Relaxed structures: Ni2In3 with Al on 4 of 12 In sites

The cell and atoms relaxed within their starting symmetry. The learned potential PET-MAD chose the sites of any additives.

The crystal (AlIn2Ni2), relaxed in r2SCAN:
{"group": "P-3m1", "cell": {"a": 4.173, "c": 5.346}, "sites": [["Al", "1a", 0, 0, 0], ["In", "2d", "1/3", "2/3", 0.3491], ["Ni", "2d", "1/3", "2/3", 0.87]]}
